Relaxed structures: Fm-3m LuS(100) on Pnma Ni3B(011)

6 cells of LuS(100) on 2 of Ni3B(011), with [001] along [100]; the film is strained by −2.1% and −3.8% in the plane and +0.4% along its normal. The learned potential PET-MAD placed the film on the substrate, for up to three pairs of terminations. DFT then relaxed up to 6 Å on each side of the interface, with the rest of the substrate held and the rest of the film rigid, and the same atoms of each slab alone.

The strained slab of Fm-3m LuS(100) alone (30 Lu and 30 S atoms), relaxed in r2SCAN+rVV10:
60
Lattice="5.1392 0 0 0 15.6841 0 0 0 25.6" pbc="T T F"
S 2.99 1.069 7.163
S 0.42 3.682 7.163
S 2.99 6.296 7.163
S 0.42 8.91 7.163
S 2.99 11.524 7.163
S 0.42 14.139 7.163
Lu 0.42 1.069 7.609
Lu 2.99 3.682 7.609
Lu 0.42 6.296 7.609
Lu 2.99 8.91 7.609
Lu 0.42 11.524 7.609
Lu 2.99 14.139 7.609
Lu 2.988 1.069 9.965
Lu 0.418 3.683 9.965
Lu 2.988 6.297 9.965
Lu 0.418 8.911 9.965
Lu 2.988 11.525 9.965
Lu 0.418 14.139 9.965
S 0.418 1.069 10.185
S 2.988 3.683 10.185
S 0.418 6.297 10.185
S 2.988 8.911 10.185
S 0.418 11.525 10.185
S 2.988 14.139 10.185
Lu 0.416 1.07 12.803
S 2.985 1.07 12.803
S 0.416 3.684 12.803
Lu 2.985 3.684 12.803
Lu 0.416 6.298 12.803
S 2.985 6.298 12.803
S 0.416 8.912 12.803
Lu 2.985 8.912 12.803
Lu 0.416 11.526 12.803
S 2.985 11.526 12.803
S 0.416 14.14 12.803
Lu 2.985 14.14 12.803
S 0.415 1.069 15.441
S 2.985 3.683 15.441
S 0.415 6.297 15.441
S 2.985 8.911 15.441
S 0.415 11.525 15.441
S 2.985 14.139 15.441
Lu 2.985 1.068 15.519
Lu 0.416 3.682 15.519
Lu 2.985 6.296 15.519
Lu 0.416 8.91 15.519
Lu 2.985 11.524 15.519
Lu 0.416 14.138 15.519
Lu 0.416 1.068 18.01
Lu 2.985 3.682 18.01
Lu 0.416 6.296 18.01
Lu 2.985 8.91 18.01
Lu 0.416 11.524 18.01
Lu 2.985 14.138 18.01
S 2.986 1.068 18.391
S 0.416 3.682 18.391
S 2.986 6.296 18.391
S 0.416 8.91 18.391
S 2.986 11.524 18.391
S 0.416 14.138 18.391

The interface (32 B, 30 Lu, 96 Ni and 30 S atoms), relaxed in r2SCAN+rVV10:
188
Lattice="5.1392 0 0 0 15.6841 0 0 0 40.32" pbc="T T F"
Ni 2.95 1.232 6.551
Ni 4.756 5.153 6.551
Ni 2.95 9.074 6.551
Ni 4.756 12.995 6.551
Ni 0.046 1.795 7.349
Ni 0.046 9.637 7.349
Ni 2.524 5.716 7.351
Ni 2.524 13.558 7.351
Ni 3.412 3.44 7.559
Ni 4.296 7.361 7.559
Ni 3.412 11.282 7.559
Ni 4.296 15.203 7.559
B 1.911 2.138 7.867
B 0.657 6.058 7.866
B 1.911 9.979 7.867
B 0.657 13.9 7.866
Ni 0.986 3.907 8.136
Ni 1.581 7.828 8.136
Ni 0.986 11.749 8.136
Ni 1.581 15.671 8.136
Ni 3.449 1.364 8.942
Ni 4.26 5.285 8.943
Ni 3.449 9.206 8.942
Ni 4.26 13.127 8.943
B 4.549 3.099 9.184
B 3.159 7.02 9.185
B 4.549 10.941 9.184
B 3.159 14.862 9.185
Ni 0.938 1.856 9.613
Ni 1.631 5.777 9.612
Ni 0.938 9.698 9.613
Ni 1.631 13.618 9.612
Ni 2.724 3.563 9.96
Ni 4.985 7.485 9.96
Ni 2.724 11.406 9.96
Ni 4.985 15.327 9.96
Ni 2.417 0.175 10.798
Ni 0.152 4.096 10.798
Ni 2.417 8.017 10.798
Ni 0.152 11.938 10.798
Ni 4.199 1.902 11.149
Ni 3.509 5.823 11.149
Ni 4.199 9.744 11.149
Ni 3.509 13.665 11.149
B 0.603 0.661 11.496
B 1.966 4.582 11.497
B 0.603 8.503 11.496
B 1.966 12.424 11.497
Ni 1.643 2.359 11.838
Ni 0.927 6.28 11.838
Ni 1.643 10.201 11.838
Ni 0.927 14.122 11.838
Ni 3.496 3.772 12.509
Ni 4.213 7.693 12.509
Ni 3.496 11.614 12.509
Ni 4.213 15.535 12.509
B 3.174 1.555 12.854
B 4.535 5.476 12.854
B 3.174 9.397 12.854
B 4.535 13.318 12.854
Ni 1.643 0.306 13.197
Ni 0.927 4.227 13.197
Ni 1.643 8.148 13.197
Ni 0.927 12.069 13.197
Ni 5.001 2.014 13.547
Ni 2.708 5.935 13.547
Ni 5.001 9.856 13.547
Ni 2.708 13.777 13.547
Ni 2.431 2.584 14.409
Ni 0.138 6.505 14.409
Ni 2.431 10.426 14.409
Ni 0.138 14.347 14.409
Ni 3.496 0.371 14.759
Ni 4.213 4.292 14.759
Ni 3.496 8.213 14.759
Ni 4.213 12.134 14.759
B 0.605 3.043 15.102
B 1.965 6.964 15.102
B 0.605 10.885 15.102
B 1.965 14.806 15.102
Ni 1.63 4.751 15.444
Ni 0.944 8.667 15.413
Ni 1.65 12.592 15.444
Ni 0.919 0.819 15.454
Ni 4.217 2.234 16.141
Ni 3.505 6.151 16.132
Ni 4.208 10.088 16.102
Ni 3.515 14.038 16.13
B 3.151 3.882 16.421
B 4.532 7.81 16.373
B 3.186 11.772 16.44
B 4.527 0.075 16.526
Ni 1.559 2.703 16.819
Ni 0.879 6.604 16.82
Ni 1.662 10.54 16.808
Ni 0.913 14.459 16.81
Ni 2.734 8.3 17.115
Ni 2.677 0.514 17.185
Ni 4.947 4.408 17.211
Ni 5.001 12.203 17.183
Ni 0.204 8.842 17.782
Ni 2.396 5.027 17.89
Ni 2.474 12.833 17.936
Ni 0.079 1.155 18.14
Ni 3.342 2.747 18.381
Ni 3.498 10.486 18.434
Ni 4.274 14.547 18.428
Ni 4.232 6.827 18.6
B 1.93 9.253 18.706
B 0.624 13.267 18.654
B 1.893 1.473 18.804
B 0.58 5.509 18.752
Ni 1.86 7.236 19.056
Ni 0.884 10.898 19.09
Ni 1.595 15.023 19.102
Ni 1.052 3.417 19.195
Ni 4.038 4.548 19.726
Ni 3.458 0.68 19.801
B 4.553 2.474 19.846
B 2.059 5.179 19.805
Ni 4.254 12.488 19.814
B 3.113 14.177 19.953
Ni 0.153 8.734 20.074
B 4.423 10.521 20.16
Ni 1.829 12.689 20.17
Ni 0.841 1.297 20.542
Ni 2.789 9.395 20.522
Ni 0.485 6.264 20.649
Lu 0.399 14.409 21.442
Lu 3.14 6.694 21.51
Lu 0.608 3.943 21.882
Lu 3.225 1.371 22.203
Lu 3.154 11.918 22.277
Lu 0.46 9.245 22.446
S 0.645 1.325 22.827
S 3.167 4.004 22.881
S 0.568 6.582 22.866
S 3.023 9.206 22.86
S 0.57 11.906 22.983
S 3.132 14.506 22.958
Lu 0.587 1.383 25.518
S 3.156 1.397 25.497
S 0.572 3.995 25.52
Lu 3.142 4.01 25.516
Lu 0.553 6.608 25.489
S 3.123 6.621 25.542
S 0.532 9.23 25.471
S 3.13 11.844 25.497
Lu 3.146 14.464 25.547
Lu 3.102 9.23 25.554
Lu 0.562 11.855 25.583
S 0.576 14.465 25.562
S 0.566 1.391 28.249
Lu 3.136 1.391 28.249
Lu 0.566 4.005 28.249
S 3.136 4.005 28.249
S 0.566 6.619 28.249
Lu 3.136 6.619 28.249
Lu 0.566 9.233 28.249
S 3.136 9.233 28.249
S 0.566 11.847 28.249
Lu 3.136 11.847 28.249
Lu 0.566 14.461 28.249
S 3.136 14.461 28.249
S 3.135 1.39 30.887
S 0.566 4.004 30.887
S 3.135 6.618 30.887
S 0.566 9.232 30.887
S 3.135 11.846 30.887
S 0.566 14.46 30.887
Lu 0.566 1.389 30.966
Lu 3.136 4.003 30.966
Lu 0.566 6.617 30.966
Lu 3.136 9.231 30.966
Lu 0.566 11.845 30.966
Lu 3.136 14.459 30.966
Lu 3.136 1.389 33.456
Lu 0.566 4.003 33.456
Lu 3.136 6.617 33.456
Lu 0.566 9.231 33.456
Lu 3.136 11.845 33.456
Lu 0.566 14.459 33.456
S 0.567 1.389 33.838
S 3.136 4.003 33.838
S 0.567 6.617 33.838
S 3.136 9.231 33.838
S 0.567 11.845 33.838
S 3.136 14.459 33.838

The interface (32 B, 30 Lu, 96 Ni and 30 S atoms), relaxed in r2SCAN+rVV10:
188
Lattice="5.1392 0 0 0 15.6841 0 0 0 40.96" pbc="T T F"
Ni 4.803 5.202 6.653
Ni 4.803 13.044 6.653
Ni 2.494 5.689 7.454
Ni 2.494 13.531 7.454
Ni 3.445 3.45 7.665
Ni 4.256 7.34 7.673
Ni 3.445 11.291 7.665
Ni 4.256 15.182 7.673
B 0.658 6.144 7.986
B 0.658 13.986 7.986
B 2.06 2.158 8.16
Ni 0.969 3.806 8.162
B 2.06 10 8.16
Ni 0.969 11.648 8.162
Ni 1.668 0.059 8.288
Ni 1.668 7.901 8.288
Ni 3.605 1.358 8.977
Ni 4.292 5.262 9.026
Ni 3.605 9.2 8.977
Ni 4.292 13.104 9.026
B 4.546 3.146 9.309
B 3.165 7.003 9.287
B 4.546 10.988 9.309
B 3.165 14.846 9.287
Ni 0.863 1.846 9.646
Ni 0.863 9.688 9.646
Ni 1.633 5.74 9.691
Ni 1.633 13.582 9.691
Ni 2.694 3.507 10.009
Ni 5.01 7.461 10.027
Ni 2.694 11.349 10.009
Ni 5.01 15.303 10.027
Ni 2.432 0.199 10.864
Ni 0.145 4.104 10.907
Ni 2.432 8.041 10.864
Ni 0.145 11.946 10.907
Ni 4.208 1.908 11.247
Ni 3.502 5.827 11.222
Ni 4.208 9.75 11.247
Ni 3.502 13.669 11.222
B 0.608 0.647 11.565
B 1.971 4.565 11.558
B 0.608 8.489 11.565
B 1.971 12.407 11.558
Ni 1.637 2.352 11.915
Ni 0.933 6.278 11.921
Ni 1.637 10.194 11.915
Ni 0.933 14.12 11.921
Ni 3.496 3.772 12.585
Ni 4.213 7.693 12.585
Ni 3.496 11.614 12.585
Ni 4.213 15.535 12.585
B 3.174 1.555 12.93
B 4.535 5.476 12.93
B 3.174 9.397 12.93
B 4.535 13.318 12.93
Ni 1.643 0.306 13.273
Ni 0.927 4.227 13.273
Ni 1.643 8.148 13.273
Ni 0.927 12.069 13.273
Ni 5.001 2.014 13.623
Ni 2.708 5.935 13.623
Ni 5.001 9.856 13.623
Ni 2.708 13.777 13.623
Ni 2.431 2.584 14.486
Ni 0.138 6.505 14.486
Ni 2.431 10.426 14.486
Ni 0.138 14.347 14.486
Ni 3.496 0.371 14.835
Ni 4.213 4.292 14.835
Ni 3.496 8.213 14.835
Ni 4.213 12.134 14.835
B 0.605 3.043 15.178
B 1.965 6.964 15.178
B 0.605 10.885 15.178
B 1.965 14.806 15.178
Ni 0.927 0.827 15.524
Ni 1.643 4.748 15.524
Ni 0.927 8.669 15.524
Ni 1.643 12.59 15.524
Ni 4.223 2.225 16.198
Ni 3.494 6.165 16.175
Ni 4.218 10.076 16.182
Ni 3.52 14.042 16.19
B 3.146 3.902 16.528
B 4.527 7.858 16.517
B 3.178 11.759 16.523
B 4.532 0.061 16.58
Ni 1.586 2.684 16.896
Ni 0.935 6.615 16.856
Ni 1.642 10.529 16.876
Ni 0.939 14.478 16.895
Ni 4.963 4.407 17.224
Ni 4.999 12.267 17.206
Ni 2.695 0.487 17.299
Ni 2.697 8.321 17.261
Ni 2.361 4.998 18.04
Ni 2.486 12.861 18.006
Ni 0.124 8.897 18.057
Ni 0.11 1.031 18.2
Ni 3.436 2.688 18.402
Ni 4.264 6.686 18.398
Ni 3.518 10.602 18.43
Ni 4.283 14.486 18.511
B 0.557 5.369 18.82
B 1.951 9.33 18.836
B 0.657 13.224 18.774
B 1.938 1.457 18.945
Ni 0.815 3.204 19.129
Ni 0.848 11.051 19.059
Ni 1.431 7.176 19.203
Ni 1.569 14.986 19.265
Ni 4.051 4.658 19.7
B 2.992 6.324 19.803
Ni 3.498 8.401 19.847
Ni 3.49 0.551 19.983
Ni 4.306 12.512 20.005
B 4.457 2.304 20.087
B 3.206 14.222 20.111
B 4.499 10.358 20.268
Ni 1.956 12.768 20.3
Ni 1.698 5.007 20.46
Ni 0.734 9.011 20.506
Ni 2.62 10.483 20.598
Ni 0.872 1.216 20.702
Ni 2.623 2.843 20.688
Ni 5.008 3.577 21.486
Lu 4.888 6.553 21.469
Ni 0.664 11.289 21.54
Lu 1.014 14.375 21.959
Lu 3.834 1.287 22.557
Lu 3.571 11.799 22.669
Lu 1.347 9.172 23.113
Lu 1.689 3.925 23.241
S 3.745 14.384 23.395
S 1.303 1.138 23.456
S 4.223 3.862 23.534
S 1.493 6.552 23.509
S 3.897 9.184 23.589
S 1.089 11.905 23.61
Lu 3.908 14.352 26.038
Lu 1.37 1.264 26.105
S 3.943 1.27 26.144
S 1.466 3.883 26.113
Lu 4.035 3.889 26.131
Lu 1.4 6.505 26.099
S 1.355 9.125 26.128
S 3.972 6.503 26.187
Lu 3.926 9.12 26.153
Lu 1.312 11.741 26.176
S 3.881 11.744 26.17
S 1.34 14.349 26.191
S 1.373 1.279 28.873
Lu 3.943 1.279 28.873
Lu 1.373 3.893 28.873
S 3.943 3.893 28.873
S 1.373 6.507 28.873
Lu 3.943 6.507 28.873
Lu 1.373 9.121 28.873
S 3.943 9.121 28.873
S 1.373 11.736 28.873
Lu 3.943 11.736 28.873
Lu 1.373 14.349 28.873
S 3.943 14.349 28.873
S 3.942 1.278 31.511
S 1.373 3.893 31.511
S 3.942 6.506 31.511
S 1.373 9.12 31.511
S 3.942 11.735 31.511
S 1.373 14.349 31.511
Lu 1.373 1.278 31.589
Lu 3.943 3.892 31.589
Lu 1.373 6.506 31.589
Lu 3.943 9.12 31.589
Lu 1.373 11.734 31.589
Lu 3.943 14.348 31.589
Lu 3.943 1.277 34.08
Lu 1.373 3.891 34.08
Lu 3.943 6.505 34.08
Lu 1.373 9.12 34.08
Lu 3.943 11.733 34.08
Lu 1.373 14.347 34.08
S 1.374 1.278 34.461
S 3.943 3.892 34.461
S 1.374 6.506 34.461
S 3.943 9.12 34.461
S 1.374 11.734 34.461
S 3.943 14.348 34.461
